Relaxed structures from a DFT study of the aqueous cleavage of the Si-N bond of Si(NH2)3-NH2 (a cluster model of silicon nitride) by water (helped by NH4⁺); 3 further explicit waters

They can include metastable forms and fragments. Learned potentials proposed many of the starting structures.

The reactants' complex (20 H, 5 N, 4 O and 1 Si atoms, charge +1, singlet), relaxed in B3LYP-D4 in a continuum of water:
30
pbc="F F F"
N -0.931 0.805 0.744
Si -1.25 -0.08 -0.683
N -1.682 1.138 -1.837
N -2.349 -1.318 -0.167
N 0.056 -0.948 -1.428
O 0.55 2.866 -2.013
N 2.228 -0.31 0.419
O -0.956 -2.806 1.795
O 2.237 2.522 0.121
O 1.034 -1.23 2.83
H -0.397 1.669 0.703
H -0.762 0.32 1.622
H -2.416 1.792 -1.563
H -1.856 0.833 -2.796
H -2.628 -2.012 -0.861
H -3.179 -1.01 0.342
H 0.017 -1.967 -1.437
H 0.409 -0.615 -2.325
H -0.233 2.251 -1.989
H 1.007 2.661 -2.842
H 3.145 -0.721 0.219
H 1.89 -0.631 1.353
H 1.527 -0.612 -0.303
H 2.291 0.732 0.393
H -1.608 -3.086 2.455
H -1.479 -2.299 1.114
H 1.612 2.659 -0.636
H 1.845 3.009 0.861
H 0.31 -1.819 2.497
H 1.568 -1.79 3.413

The products' complex (20 H, 5 N, 4 O and 1 Si atoms, charge +1, singlet), relaxed in B3LYP-D4 in a continuum of water:
30
pbc="F F F"
N -1.229 0.128 -1.346
Si 0.032 -0.107 0.162
N 1.274 -0.361 1.676
N -1.182 -1.021 1.007
N 1.655 2.898 1.998
O -2.185 3.042 0.321
N 0.604 -1.817 -3.275
O 0.121 1.542 0.265
O -0.854 -3.705 0.025
O 1.126 -0.901 -0.778
H -0.781 0.608 -2.133
H -1.603 -0.752 -1.714
H 0.961 0.065 2.555
H 1.425 -1.357 1.868
H -2.689 2.703 1.076
H 1.38 2.773 2.976
H 1.389 -2.4 -3.577
H 1.56 3.896 1.795
H -1.356 2.507 0.318
H -2.164 -0.887 0.767
H -2.035 0.706 -1.085
H -1.107 -1.145 2.015
H 2.654 2.684 1.947
H -0.23 -2.409 -3.32
H 0.898 -1.207 -1.714
H 0.726 2.012 0.938
H -0.124 -3.651 -0.611
H -0.949 -2.78 0.366
H 0.488 -1.094 -3.99
H 2.198 0.031 1.471

An intermediate (20 H, 5 N, 4 O and 1 Si atoms, charge +1, singlet), relaxed in B3LYP-D4 in a continuum of water:
30
pbc="F F F"
N -1.156 -1.017 0.003
Si 0.526 -1.381 0.397
N 1.501 -0.063 1.061
N 1.059 -3.026 0.434
N -0.169 -1.663 2.334
O -2.051 1.593 0.354
N 0.645 1.595 -2.012
O 1.126 -1.032 -1.218
O 0.564 2.496 0.718
O -2.177 1.988 -2.348
H -1.374 -1.074 -0.992
H -1.878 -1.529 0.508
H 2.357 0.094 0.528
H 1.765 -0.131 2.043
H 1.053 -3.616 1.261
H 1.713 -3.369 -0.264
H 0.579 -1.897 2.993
H -0.857 -2.419 2.4
H -1.236 2.093 0.574
H -2.682 1.255 -2.731
H 1.275 1.936 -2.744
H -0.347 1.699 -2.313
H 0.774 2.144 -1.142
H -1.719 0.65 0.285
H 0.787 -1.623 -1.905
H 0.849 0.585 -1.793
H 0.898 1.569 0.936
H 1.045 3.103 1.299
H -2.242 1.861 -1.364
H -0.627 -0.822 2.698

An intermediate (20 H, 5 N, 4 O and 1 Si atoms, charge +1, singlet), relaxed in B3LYP-D4 in a continuum of water:
30
pbc="F F F"
N -1.066 -2.973 -0.448
Si -1.143 -1 -0.382
N -2.531 -0.991 -1.39
N 0.475 -0.881 -1.051
N -1.239 -1.086 1.361
O 2.423 -0.029 0.726
N 1.442 4.231 -0.676
O 0.672 2.113 0.836
O 1.242 -1.807 2.572
O -1.168 0.903 -0.342
H -1.901 -3.417 -0.048
H -0.982 -3.331 -1.406
H -3.064 -1.822 -1.628
H -2.994 -0.14 -1.693
H 0.852 -1.719 -1.492
H 0.597 -0.11 -1.71
H -1.779 -1.856 1.757
H -1.5 -0.232 1.851
H 3.275 0.009 0.266
H 1.42 1.472 0.856
H -0.266 -3.345 0.075
H 1.057 5.109 -0.318
H 1.123 4.147 -1.645
H 2.457 4.351 -0.713
H 0.982 2.897 0.27
H -0.388 1.424 0.159
H 0.371 -1.567 2.162
H 1.87 -1.261 2.059
H -2.005 1.311 -0.07
H 1.766 -0.396 0.061

An intermediate (20 H, 5 N, 4 O and 1 Si atoms, charge +1, singlet), relaxed in B3LYP-D4 in a continuum of water:
30
pbc="F F F"
N -0.584 -2.064 -1.612
Si 0.615 -0.775 -0.538
N -0.32 0.542 -1.245
N -0.084 -1.542 0.895
N 1.969 -1.491 -1.333
O -2.742 -1.046 1.548
N -2.047 1.585 0.757
O 2.64 2.589 -0.85
O 1.577 0.392 0.384
O 0.37 2.023 2.223
H -0.495 -1.932 -2.624
H -0.367 -3.049 -1.43
H -0.829 0.36 -2.108
H 0.211 1.403 -1.374
H 0.4 -1.317 1.764
H -0.179 -2.557 0.854
H 2.901 -1.096 -1.255
H 1.919 -2.21 -2.048
H -2.829 -1.27 2.486
H -1.781 -1.234 1.322
H -1.338 1.947 1.425
H -1.505 1.229 -0.086
H -2.714 2.317 0.498
H -2.529 0.766 1.177
H 3.095 2.275 -1.645
H 2.279 1.771 -0.428
H -1.575 -1.94 -1.385
H 2.293 -0.012 0.896
H 0.815 2.881 2.175
H 0.833 1.454 1.556
